Relaxed structures from a DFT study of In on Sn's site beside a vacancy of S in free-standing monolayer 1T-SnS2

They can include metastable forms and reference structures, such as a clean host or a free molecule. Learned potentials proposed many of the starting structures, and made any amorphous part.

A slab (InS71Sn35, net moment 1 μB), relaxed in HSE06:
107
Lattice="21.9573 0 0 -10.9787 19.0156 0 0 0 19" pbc="T T F"
S 3.842 4.349 7.901
S 10.959 16.664 7.946
S 1.808 1.124 7.993
S 0.023 4.27 8.017
S 20.04 1.049 8.059
S 5.502 1.067 8.067
S 9.153 1.062 8.143
S 7.377 4.243 8.11
S -1.851 7.408 8.136
S 1.84 7.424 8.103
S 5.53 7.44 8.119
S -0.009 10.575 8.144
S -5.493 13.723 8.136
S 9.124 13.677 8.147
S 12.821 13.674 8.128
S -7.321 16.891 8.054
S -3.66 16.9 8.119
S 7.282 16.877 8.119
S 12.798 1.056 8.173
S 16.436 1.057 8.17
S 11.001 4.229 8.172
S 14.652 4.221 8.198
S 18.305 4.221 8.2
S 9.175 7.402 8.166
S 12.823 7.387 8.19
S 16.474 7.38 8.19
S 10.986 10.545 8.175
S 14.644 10.541 8.171
S -3.666 10.564 8.159
S 3.666 10.571 8.157
S 7.327 10.558 8.171
S -1.837 13.734 8.151
S 1.819 13.732 8.158
S 5.477 13.715 8.161
S -0.01 16.902 8.156
S 3.636 16.896 8.157
Sn 2.02 3.316 9.131
In 10.92 18.811 9.209
Sn 3.621 0.006 9.472
Sn 5.537 3.175 9.502
Sn -0.007 6.342 9.54
Sn 3.69 6.395 9.521
Sn 12.793 15.833 9.513
Sn 20.09 3.144 9.607
Sn 9.165 3.169 9.6
Sn 12.811 3.161 9.633
Sn -3.652 6.341 9.643
Sn 7.341 6.35 9.585
Sn 10.992 6.337 9.632
Sn 14.648 6.331 9.649
Sn -5.487 9.506 9.623
Sn -1.83 9.511 9.599
Sn 1.827 9.522 9.584
Sn 5.501 9.523 9.612
Sn 9.158 9.509 9.631
Sn 12.816 9.503 9.635
Sn -3.668 12.682 9.6
Sn -0.008 12.682 9.604
Sn 3.653 12.681 9.612
Sn 7.315 12.669 9.622
Sn 10.978 12.669 9.606
Sn 14.636 12.671 9.6
Sn -1.842 15.847 9.597
Sn 1.82 15.844 9.61
Sn 5.479 15.838 9.596
Sn 9.13 15.823 9.55
Sn -5.508 15.855 9.552
Sn -3.671 19.012 9.56
Sn -0.008 19.01 9.61
Sn 3.652 19.004 9.619
Sn 7.316 18.997 9.587
Sn 16.46 3.145 9.658
S 3.554 2.185 10.834
S 1.85 5.176 10.874
S -9.203 18.019 10.865
S 9.172 17.953 10.949
S 7.282 2.117 11.012
S 5.47 5.27 10.97
S 0.022 8.438 11.022
S 3.657 8.432 11.034
S -7.34 14.823 11.003
S -3.685 14.809 11.033
S 7.32 14.785 11.044
S 10.982 14.8 11.01
S 5.479 17.937 11.048
S -5.536 17.996 10.973
S -1.86 17.966 11.04
S 10.956 2.106 11.069
S 14.612 2.097 11.09
S 18.239 2.053 11.099
S 9.138 5.275 11.057
S 12.807 5.274 11.09
S 16.479 5.274 11.096
S -1.786 5.354 11.065
S 7.317 8.438 11.063
S 10.981 8.445 11.084
S -3.651 8.468 11.071
S 14.646 8.451 11.088
S -5.493 11.635 11.06
S -1.833 11.623 11.052
S 1.824 11.616 11.053
S 5.481 11.613 11.072
S 9.154 11.615 11.075
S 12.811 11.624 11.067
S -0.016 14.791 11.056
S 3.65 14.784 11.059
S 1.811 17.951 11.065

A slab (InS71Sn35, net moment 1 μB), relaxed in HSE06:
107
Lattice="21.9573 0 0 -10.9787 19.0156 0 0 0 19" pbc="T T F"
S 3.813 4.322 7.942
S 10.976 16.691 7.933
S 1.826 1.11 8.019
S 20.125 1.111 8.035
S -0.004 4.163 8.023
S 18.144 4.319 7.967
S 5.521 1.066 8.082
S 9.157 1.062 8.135
S 12.807 1.062 8.147
S 16.437 1.068 8.107
S 7.366 4.231 8.114
S 14.596 4.23 8.134
S -1.861 7.402 8.107
S 1.856 7.403 8.098
S 5.516 7.427 8.12
S 16.443 7.423 8.136
S -0.001 10.557 8.141
S 3.662 10.555 8.147
S 7.322 10.557 8.15
S -5.486 13.719 8.126
S -1.821 13.725 8.14
S 1.823 13.727 8.144
S 5.486 13.723 8.134
S 9.126 13.688 8.115
S 12.83 13.686 8.111
S -7.304 16.889 8.058
S -3.646 16.896 8.112
S 0.003 16.894 8.138
S 3.649 16.899 8.127
S 7.302 16.892 8.074
S 10.983 4.234 8.155
S 9.167 7.403 8.152
S 12.795 7.401 8.16
S 10.98 10.548 8.152
S -3.662 10.552 8.151
S 14.636 10.554 8.153
Sn 2.041 3.271 9.23
In 10.978 18.804 9.242
Sn 19.918 3.269 9.254
Sn 5.552 3.165 9.529
Sn 0 6.327 9.53
Sn 3.693 6.381 9.537
Sn -5.491 15.848 9.547
Sn 9.145 15.83 9.515
Sn 12.812 15.831 9.507
Sn -7.329 19.009 9.504
Sn 7.328 19.008 9.527
Sn 9.165 3.169 9.596
Sn 12.793 3.169 9.609
Sn 16.406 3.165 9.556
Sn 7.337 6.348 9.587
Sn 10.979 6.343 9.617
Sn 14.621 6.347 9.603
Sn 18.265 6.38 9.555
Sn -1.827 9.506 9.589
Sn 1.828 9.506 9.585
Sn 5.501 9.52 9.6
Sn 9.152 9.513 9.612
Sn 12.805 9.513 9.616
Sn 16.457 9.52 9.609
Sn -7.319 12.674 9.588
Sn -3.659 12.677 9.592
Sn 0 12.675 9.598
Sn 3.659 12.677 9.595
Sn 7.319 12.674 9.591
Sn 10.978 12.676 9.582
Sn -1.828 15.841 9.583
Sn 1.829 15.841 9.591
Sn 5.491 15.848 9.563
Sn -3.654 19.007 9.56
Sn 0 19.009 9.593
Sn 3.654 19.006 9.58
S 3.6 2.17 10.901
S 18.358 2.169 10.926
S -1.851 5.174 10.924
S 1.857 5.169 10.909
S -9.179 17.989 10.9
S 9.185 17.986 10.911
S 7.31 2.108 11.023
S 14.642 2.108 11.044
S 5.469 5.266 10.988
S 16.488 5.269 11.01
S -3.652 8.435 11.045
S 0.002 8.419 11.023
S 3.654 8.431 11.034
S -1.824 11.609 11.046
S 1.824 11.606 11.046
S -7.327 14.812 10.998
S -3.67 14.803 11.026
S -0.002 14.789 11.043
S 3.667 14.8 11.035
S 7.329 14.808 11.008
S 10.981 14.813 10.989
S -5.5 17.975 10.986
S -1.842 17.957 11.032
S 1.836 17.956 11.042
S 5.499 17.972 11.006
S 10.975 2.111 11.058
S 9.148 5.278 11.055
S 12.804 5.279 11.065
S 7.317 8.452 11.055
S 10.977 8.452 11.067
S 14.638 8.455 11.065
S -5.493 11.627 11.053
S 5.493 11.622 11.052
S 9.147 11.626 11.051
S 12.81 11.629 11.051

A slab (InS71Sn35, charge -1), relaxed in HSE06:
107
Lattice="21.9573 0 0 -10.9787 19.0156 0 0 0 19" pbc="T T F"
S 3.841 4.365 7.813
S 10.944 16.653 7.815
S 1.792 1.148 7.858
S 5.496 1.082 7.932
S -7.332 16.896 7.905
S 19.976 1.037 7.996
S 9.154 1.072 8.025
S 7.383 4.249 8.006
S 0.03 4.343 7.953
S 1.829 7.436 8.044
S 5.528 7.44 8.028
S -0.024 10.575 8.048
S -5.496 13.719 8.005
S -1.846 13.735 8.022
S 1.813 13.736 8.032
S 5.472 13.711 8.045
S 9.121 13.671 8.03
S 12.822 13.663 7.999
S -3.667 16.909 7.976
S -0.015 16.914 8.029
S 7.263 16.873 8.027
S 12.805 1.065 8.093
S 16.428 1.078 8.14
S 11.028 4.229 8.096
S -1.865 7.402 8.122
S 9.188 7.394 8.074
S 12.855 7.367 8.136
S 10.997 10.53 8.072
S 14.66 10.515 8.085
S -3.665 10.552 8.079
S 3.664 10.571 8.051
S 7.329 10.551 8.064
S 3.627 16.911 8.051
S 14.71 4.213 8.201
S 16.516 7.333 8.197
S 18.454 4.141 8.402
Sn 1.977 3.349 9.022
In 10.872 18.831 9.052
Sn 3.592 0.024 9.319
Sn 7.293 0.005 9.421
Sn 5.518 3.184 9.388
Sn 3.678 6.405 9.445
Sn 9.117 15.826 9.437
Sn 12.778 15.844 9.37
Sn -5.52 15.865 9.404
Sn 10.969 0 9.497
Sn 9.164 3.17 9.495
Sn -0.021 6.327 9.522
Sn 7.34 6.349 9.487
Sn -1.828 9.503 9.541
Sn 1.823 9.528 9.491
Sn 5.5 9.523 9.512
Sn 9.163 9.506 9.527
Sn -3.672 12.683 9.482
Sn -0.013 12.684 9.48
Sn 3.649 12.683 9.491
Sn 7.314 12.667 9.507
Sn 10.979 12.668 9.483
Sn 14.635 12.672 9.478
Sn 1.817 15.848 9.483
Sn 5.474 15.837 9.486
Sn -1.85 15.853 9.456
Sn 7.326 19.008 9.529
Sn 12.831 3.157 9.578
Sn 11.006 6.332 9.555
Sn 14.678 6.315 9.641
Sn -5.473 9.495 9.565
Sn 12.827 9.494 9.55
Sn 3.661 19.008 9.552
Sn 16.52 3.13 9.706
Sn -3.607 6.303 9.709
Sn -1.675 3.013 9.952
S 3.533 2.184 10.703
S -9.227 18.03 10.708
S 1.887 5.191 10.822
S -5.555 18.002 10.822
S 7.267 2.114 10.888
S 5.481 5.271 10.874
S 3.676 8.452 10.948
S 1.827 11.641 10.94
S -1.834 11.654 10.949
S -7.349 14.839 10.86
S -3.697 14.826 10.893
S -0.027 14.8 10.922
S 3.637 14.776 10.939
S 7.318 14.763 10.934
S 10.986 14.792 10.881
S 9.181 17.91 10.864
S -1.878 17.966 10.905
S 10.932 2.098 10.974
S 9.135 5.273 10.961
S 12.791 5.273 11.042
S 7.324 8.442 10.961
S 10.979 8.45 10.995
S -3.66 8.525 11.043
S 0.052 8.485 10.959
S 14.638 8.47 11.036
S 5.483 11.617 10.959
S 9.158 11.614 10.96
S 12.811 11.633 10.954
S -5.502 11.667 10.956
S 1.791 17.938 10.96
S 5.466 17.891 10.964
S 14.572 2.076 11.056
S 16.464 5.28 11.141
S 18.129 1.927 11.187
S -1.746 5.531 11.177

A slab (InS71Sn35, charge -2, net moment 1 μB), relaxed in HSE06:
107
Lattice="21.9573 0 0 -10.9787 19.0156 0 0 0 19" pbc="T T F"
S 1.794 1.128 7.843
S 3.839 4.363 7.815
S 10.947 16.651 7.82
S 5.499 1.078 7.94
S 0.015 4.35 7.935
S -7.344 16.897 7.914
S 19.978 1.033 7.989
S 9.154 1.055 8.039
S 7.367 4.255 8.008
S 1.828 7.442 8.044
S 5.527 7.427 8.029
S -5.498 13.706 8.024
S -1.845 13.738 8.048
S 9.118 13.659 8.04
S 12.823 13.663 8.012
S -3.653 16.915 7.997
S 7.257 16.871 8.037
S 12.807 1.063 8.107
S 16.429 1.07 8.146
S 11.037 4.233 8.102
S -1.867 7.396 8.122
S 9.189 7.395 8.078
S 12.852 7.355 8.139
S 10.984 10.534 8.078
S 14.668 10.524 8.095
S -3.676 10.56 8.092
S -0.014 10.584 8.062
S 3.653 10.579 8.063
S 7.338 10.556 8.073
S 1.812 13.726 8.054
S 5.47 13.712 8.061
S -0.025 16.917 8.053
S 3.635 16.913 8.068
S 14.702 4.215 8.204
S 16.515 7.336 8.2
S 18.457 4.144 8.394
Sn 1.962 3.339 9.016
In 10.878 18.831 9.049
Sn 3.59 0.025 9.325
Sn 7.292 0.006 9.441
Sn 5.513 3.182 9.392
Sn 3.673 6.401 9.445
Sn 9.118 15.823 9.447
Sn 12.779 15.843 9.381
Sn -5.521 15.866 9.427
Sn 10.968 0.002 9.519
Sn 9.162 3.171 9.507
Sn -0.021 6.328 9.517
Sn 7.338 6.347 9.49
Sn 1.823 9.527 9.503
Sn 5.499 9.519 9.522
Sn 9.162 9.503 9.536
Sn -3.673 12.684 9.506
Sn -0.014 12.685 9.506
Sn 3.648 12.681 9.512
Sn 7.313 12.663 9.521
Sn 10.978 12.665 9.494
Sn 14.634 12.671 9.496
Sn 1.815 15.848 9.508
Sn 5.474 15.835 9.503
Sn -1.851 15.855 9.486
Sn 7.329 19.007 9.532
Sn 12.831 3.158 9.587
Sn 11.004 6.332 9.561
Sn 14.677 6.316 9.644
Sn -5.475 9.495 9.576
Sn -1.829 9.506 9.553
Sn 12.825 9.493 9.56
Sn 3.661 19.007 9.565
Sn 16.525 3.131 9.708
Sn -3.606 6.303 9.707
Sn -1.662 3.013 9.933
S 3.54 2.179 10.709
S -9.234 18.033 10.716
S 1.879 5.2 10.82
S -5.561 18.02 10.841
S 7.25 2.11 10.903
S 5.475 5.27 10.877
S -7.365 14.832 10.881
S -3.687 14.82 10.924
S 7.314 14.762 10.949
S 10.991 14.791 10.893
S 9.183 17.921 10.868
S -1.88 17.97 10.931
S 10.95 2.095 10.993
S 9.136 5.289 10.973
S 12.793 5.273 11.05
S 3.662 8.44 10.958
S 7.335 8.433 10.972
S 10.969 8.442 11.006
S 0.058 8.475 10.967
S 14.65 8.464 11.048
S 1.827 11.636 10.961
S 5.483 11.628 10.978
S 9.157 11.612 10.973
S 12.812 11.643 10.971
S -5.505 11.662 10.976
S -1.836 11.662 10.973
S -0.037 14.795 10.953
S 3.649 14.772 10.962
S 5.471 17.895 10.976
S 1.795 17.953 10.983
S 14.578 2.077 11.064
S 16.469 5.285 11.144
S -3.669 8.513 11.053
S 18.15 1.931 11.185
S -1.746 5.516 11.171

A slab (InS71Sn35, charge +1), relaxed in rev-vdW-DF2:
107
Lattice="22.0974 0 0 -11.0487 19.1369 0 0 0 19" pbc="T T F"
S 3.827 4.34 7.908
S 18.269 4.338 7.92
S -0.003 4.206 8.026
S 11.047 16.829 7.972
S 1.83 1.103 8.063
S 5.534 1.061 8.079
S 9.214 1.064 8.11
S 12.888 1.064 8.115
S 16.566 1.062 8.094
S 20.264 1.105 8.076
S 7.407 4.259 8.074
S 11.051 4.256 8.108
S 14.693 4.259 8.084
S -1.852 7.443 8.057
S 1.85 7.444 8.053
S 5.555 7.476 8.067
S 9.221 7.453 8.1
S 12.88 7.452 8.105
S 16.542 7.474 8.075
S -3.687 10.629 8.107
S 0 10.627 8.098
S 3.687 10.631 8.105
S 7.37 10.634 8.111
S 11.049 10.63 8.116
S 14.728 10.632 8.113
S -5.522 13.813 8.109
S -1.839 13.815 8.112
S 1.84 13.816 8.114
S 5.522 13.815 8.113
S 9.192 13.788 8.108
S 12.905 13.786 8.105
S -7.359 17.005 8.072
S -3.677 17.005 8.101
S 0.002 17.006 8.114
S 3.68 17.007 8.109
S 7.358 17.008 8.082
Sn 2.063 3.288 9.246
Sn 20.033 3.289 9.26
In 11.049 18.922 9.357
Sn 5.593 3.185 9.535
Sn 16.504 3.186 9.549
Sn 0 6.391 9.513
Sn 3.724 6.425 9.515
Sn 18.373 6.425 9.523
Sn 9.225 3.189 9.592
Sn 12.872 3.189 9.598
Sn 7.388 6.391 9.566
Sn 11.049 6.385 9.596
Sn 14.71 6.391 9.576
Sn -1.842 9.578 9.576
Sn 1.843 9.578 9.574
Sn 5.538 9.583 9.588
Sn 9.212 9.576 9.601
Sn 12.886 9.576 9.604
Sn 16.56 9.584 9.592
Sn -3.683 12.761 9.596
Sn 0 12.76 9.598
Sn 3.683 12.761 9.598
Sn 7.366 12.754 9.604
Sn 11.049 12.755 9.601
Sn 14.731 12.754 9.602
Sn -5.523 15.944 9.58
Sn -1.839 15.943 9.598
Sn 1.84 15.943 9.601
Sn 5.523 15.944 9.589
Sn 9.204 15.926 9.563
Sn 12.894 15.926 9.558
Sn -7.363 19.118 9.56
Sn -3.672 19.125 9.583
Sn 0 19.128 9.6
Sn 3.673 19.125 9.594
Sn 7.364 19.118 9.577
S -1.825 5.211 10.93
S 1.828 5.208 10.922
S 3.624 2.184 10.957
S 18.473 2.185 10.973
S 5.507 5.307 11.009
S 16.591 5.309 11.02
S 0.001 8.462 11.041
S -9.214 18.104 11.001
S 9.219 18.102 11.01
S 7.357 2.129 11.066
S 11.047 2.124 11.088
S 14.737 2.129 11.077
S 9.199 5.316 11.072
S 12.895 5.316 11.078
S -3.668 8.478 11.058
S 3.669 8.476 11.053
S 7.359 8.494 11.072
S 11.047 8.501 11.086
S 14.738 8.497 11.079
S -5.517 11.69 11.087
S -1.838 11.68 11.077
S 1.838 11.679 11.077
S 5.517 11.687 11.087
S 9.207 11.692 11.092
S 12.891 11.693 11.092
S -7.367 14.897 11.067
S -3.685 14.887 11.078
S -0.001 14.88 11.086
S 3.684 14.885 11.083
S 7.368 14.894 11.072
S 11.05 14.893 11.065
S -5.526 18.089 11.058
S -1.844 18.073 11.081
S 1.841 18.073 11.086
S 5.525 18.087 11.071

A slab (InS71Sn35, net moment 1 μB), relaxed in rev-vdW-DF2:
107
Lattice="22.0974 0 0 -11.0487 19.1369 0 0 0 19" pbc="T T F"
S 3.845 4.364 7.881
S 11.033 16.793 7.911
S 1.824 1.123 7.962
S 5.543 1.069 8.026
S 20.193 1.063 8.034
S 0.021 4.282 7.999
S -7.361 16.997 8.01
S 9.215 1.069 8.097
S 12.886 1.063 8.128
S 16.548 1.069 8.129
S 7.421 4.267 8.066
S 11.068 4.256 8.126
S 14.74 4.252 8.149
S 18.396 4.267 8.133
S 9.23 7.447 8.115
S 12.901 7.437 8.14
S 16.575 7.433 8.143
S -1.863 7.451 8.104
S 1.845 7.456 8.071
S 5.557 7.482 8.077
S -3.686 10.628 8.119
S -0.012 10.637 8.106
S 3.688 10.635 8.114
S 7.369 10.627 8.12
S 11.056 10.615 8.121
S 14.737 10.611 8.124
S -5.525 13.808 8.089
S -1.844 13.817 8.105
S 1.834 13.818 8.113
S 5.515 13.805 8.113
S 9.183 13.773 8.096
S 12.906 13.766 8.078
S -3.68 17.007 8.072
S -0.003 17.01 8.109
S 3.663 17.011 8.112
S 7.339 17 8.076
Sn 2.029 3.317 9.164
In 11.008 18.936 9.229
Sn 3.656 -0.002 9.47
Sn 5.574 3.192 9.499
Sn 3.712 6.429 9.521
Sn 9.194 15.929 9.538
Sn 12.879 15.935 9.502
Sn -5.537 15.953 9.54
Sn -3.688 19.131 9.549
Sn 9.223 3.189 9.589
Sn 12.889 3.185 9.624
Sn 16.555 3.173 9.641
Sn 20.187 3.192 9.558
Sn -3.686 6.39 9.63
Sn -0.007 6.383 9.552
Sn 7.385 6.389 9.572
Sn 11.059 6.379 9.618
Sn 14.735 6.376 9.637
Sn -5.527 9.57 9.617
Sn -1.843 9.571 9.598
Sn 1.837 9.579 9.582
Sn 5.535 9.582 9.6
Sn 9.214 9.571 9.612
Sn 12.894 9.566 9.619
Sn -3.689 12.761 9.591
Sn -0.006 12.761 9.596
Sn 3.678 12.762 9.6
Sn 7.364 12.752 9.604
Sn 11.048 12.753 9.586
Sn 14.73 12.753 9.587
Sn -1.849 15.947 9.582
Sn 1.836 15.946 9.598
Sn 5.52 15.945 9.585
Sn -0.003 19.132 9.598
Sn 3.679 19.128 9.61
Sn 7.369 19.123 9.586
S 3.583 2.185 10.882
S 1.86 5.203 10.923
S -9.253 18.133 10.903
S 7.334 2.127 11.038
S 5.507 5.303 11.001
S -7.383 14.916 11.026
S 11.052 14.895 11.03
S -5.559 18.103 11
S 9.243 18.076 10.98
S 11.026 2.12 11.094
S 14.713 2.115 11.115
S 18.364 2.083 11.119
S 9.195 5.31 11.079
S 12.884 5.314 11.113
S 16.581 5.31 11.117
S -1.81 5.375 11.094
S -3.676 8.515 11.101
S 0.016 8.488 11.062
S 3.682 8.481 11.063
S 7.362 8.493 11.082
S 11.048 8.502 11.101
S 14.731 8.508 11.112
S -5.53 11.713 11.086
S -1.843 11.697 11.081
S 1.837 11.693 11.08
S 5.518 11.689 11.092
S 9.211 11.693 11.09
S 12.89 11.701 11.085
S -3.705 14.902 11.056
S -0.012 14.886 11.078
S 3.676 14.881 11.081
S 7.374 14.883 11.064
S -1.866 18.079 11.062
S 1.828 18.067 11.089
S 5.519 18.061 11.076

A slab (InS71Sn35, charge -1), relaxed in rev-vdW-DF2:
107
Lattice="22.0974 0 0 -11.0487 19.1369 0 0 0 19" pbc="T T F"
S 1.813 1.14 7.81
S 3.852 4.382 7.783
S 11.017 16.769 7.792
S 5.541 1.081 7.903
S 0.013 4.353 7.926
S -7.372 16.994 7.881
S 9.216 1.074 8.004
S 20.123 1.056 7.973
S 7.43 4.273 7.973
S 9.244 7.442 8.039
S 1.833 7.478 8.009
S 5.559 7.487 7.994
S -0.026 10.645 8.028
S 3.686 10.641 8.029
S 7.372 10.621 8.038
S 11.065 10.6 8.041
S -5.528 13.805 7.989
S -1.855 13.822 8.012
S 1.826 13.824 8.02
S 5.507 13.801 8.026
S 9.178 13.763 8.004
S 12.906 13.751 7.976
S -3.686 17.012 7.962
S -0.012 17.018 8.018
S 3.65 17.019 8.034
S 7.314 16.991 8.003
S 12.889 1.067 8.068
S 16.538 1.084 8.107
S 11.095 4.253 8.064
S -1.879 7.45 8.085
S 12.932 7.416 8.098
S -3.687 10.623 8.055
S 14.753 10.587 8.057
S 14.802 4.24 8.159
S 16.616 7.383 8.155
S 18.575 4.167 8.35
Sn 1.978 3.348 9.028
In 10.957 18.958 9.06
Sn 3.62 0.018 9.318
Sn 7.343 0.003 9.437
Sn 5.551 3.202 9.386
Sn 3.697 6.437 9.439
Sn 9.18 15.933 9.444
Sn 12.86 15.946 9.38
Sn -5.553 15.963 9.424
Sn 11.042 0 9.515
Sn 9.222 3.189 9.501
Sn -0.022 6.368 9.518
Sn 7.384 6.389 9.484
Sn -1.841 9.563 9.548
Sn 1.833 9.585 9.501
Sn 5.532 9.582 9.518
Sn 9.219 9.567 9.53
Sn -3.695 12.761 9.502
Sn -0.012 12.763 9.503
Sn 3.673 12.764 9.509
Sn 7.361 12.751 9.518
Sn 11.047 12.751 9.491
Sn 14.728 12.753 9.492
Sn 1.832 15.95 9.507
Sn 5.514 15.943 9.503
Sn -1.859 15.953 9.482
Sn 7.379 19.134 9.534
Sn 12.913 3.178 9.579
Sn 11.073 6.373 9.553
Sn 14.769 6.356 9.634
Sn -5.51 9.555 9.569
Sn 12.906 9.555 9.552
Sn 3.688 19.131 9.561
Sn 16.627 3.153 9.695
Sn -3.635 6.342 9.694
Sn -1.686 3.046 9.935
S 3.55 2.19 10.741
S -9.289 18.157 10.747
S 7.31 2.13 10.929
S 1.892 5.213 10.852
S 5.511 5.303 10.905
S -7.4 14.934 10.91
S 11.055 14.889 10.924
S 9.254 18.038 10.9
S -5.591 18.118 10.869
S 11.003 2.116 11.018
S 9.19 5.308 10.996
S 0.047 8.527 10.999
S 3.696 8.493 10.985
S 7.368 8.492 10.996
S 11.046 8.502 11.029
S -5.541 11.738 11.004
S -1.846 11.72 11.001
S 1.84 11.71 10.991
S 5.518 11.689 11.005
S 9.215 11.688 11.001
S 12.888 11.706 10.997
S -3.722 14.917 10.951
S -0.024 14.893 10.981
S 3.666 14.871 10.992
S 7.374 14.864 10.979
S 5.51 18.017 11.009
S -1.888 18.084 10.96
S 1.809 18.058 11.012
S 14.675 2.097 11.09
S 12.871 5.309 11.073
S 14.728 8.521 11.07
S -3.685 8.566 11.076
S 18.251 1.951 11.217
S 16.57 5.313 11.165
S -1.763 5.558 11.203

A slab (InS71Sn35, charge -2, net moment 1 μB), relaxed in rev-vdW-DF2:
107
Lattice="22.0974 0 0 -11.0487 19.1369 0 0 0 19" pbc="T T F"
S 1.814 1.126 7.803
S 3.846 4.38 7.801
S 11.022 16.77 7.785
S 5.544 1.081 7.911
S 0.001 4.362 7.918
S -7.381 17 7.881
S 9.216 1.06 8.015
S 20.124 1.055 7.961
S 7.414 4.28 7.981
S 9.245 7.441 8.047
S 1.835 7.481 8.021
S 5.558 7.471 8.003
S 3.676 10.646 8.043
S 7.381 10.624 8.045
S 11.053 10.603 8.043
S -0.013 10.651 8.042
S -5.528 13.793 7.995
S -1.851 13.823 8.027
S 1.827 13.812 8.035
S 5.506 13.8 8.036
S 9.176 13.75 8.005
S 12.908 13.751 7.976
S -3.671 17.021 7.972
S -0.02 17.023 8.032
S 3.659 17.024 8.043
S 7.309 16.993 8.004
S 12.891 1.067 8.078
S 16.538 1.078 8.11
S 11.104 4.258 8.071
S -1.876 7.44 8.092
S 12.931 7.403 8.101
S -3.694 10.627 8.063
S 14.762 10.593 8.06
S 14.795 4.243 8.163
S 16.618 7.383 8.158
S 18.581 4.169 8.347
Sn 1.962 3.338 9.044
In 10.96 18.958 9.05
Sn 3.621 0.019 9.325
Sn 5.547 3.199 9.399
Sn 9.182 15.931 9.444
Sn 12.863 15.947 9.377
Sn -5.551 15.964 9.433
Sn 7.343 0.004 9.451
Sn 11.042 0.002 9.53
Sn 18.431 -0.001 9.532
Sn 9.22 3.19 9.515
Sn -0.02 6.367 9.526
Sn 3.695 6.434 9.453
Sn 7.383 6.386 9.496
Sn 1.835 9.583 9.518
Sn 5.533 9.578 9.532
Sn 9.219 9.564 9.538
Sn 7.362 12.748 9.526
Sn 11.049 12.749 9.492
Sn -3.695 12.762 9.514
Sn -0.011 12.763 9.521
Sn 3.674 12.762 9.526
Sn 14.729 12.753 9.497
Sn 1.831 15.949 9.522
Sn 5.514 15.942 9.509
Sn -1.859 15.954 9.499
Sn 12.913 3.179 9.588
Sn 11.072 6.372 9.562
Sn 14.769 6.357 9.638
Sn -5.51 9.555 9.574
Sn -1.84 9.563 9.56
Sn 12.906 9.554 9.556
Sn 3.689 19.131 9.57
Sn 16.631 3.155 9.699
Sn -3.633 6.341 9.696
Sn -1.672 3.045 9.92
S -9.295 18.155 10.747
S 3.566 2.178 10.757
S 7.298 2.123 10.945
S 1.888 5.228 10.869
S 5.509 5.301 10.919
S -7.413 14.928 10.916
S 11.063 14.889 10.924
S -5.593 18.13 10.882
S 9.259 18.05 10.896
S 11.02 2.11 11.034
S 9.194 5.323 11.011
S 0.054 8.518 11.014
S 3.685 8.484 11.002
S 7.382 8.485 11.012
S 11.039 8.497 11.039
S -5.542 11.735 11.013
S -1.848 11.731 11.019
S 1.84 11.709 11.01
S 5.521 11.703 11.022
S 9.218 11.689 11.008
S 12.892 11.718 11.002
S -3.711 14.91 10.967
S -0.034 14.888 11.001
S 3.679 14.869 11.007
S 7.371 14.863 10.985
S 5.516 18.019 11.013
S -1.889 18.085 10.977
S 1.813 18.07 11.027
S 14.678 2.095 11.097
S 12.875 5.31 11.082
S 14.74 8.517 11.078
S -3.695 8.556 11.085
S 18.269 1.951 11.215
S 16.575 5.319 11.17
S -1.766 5.542 11.204
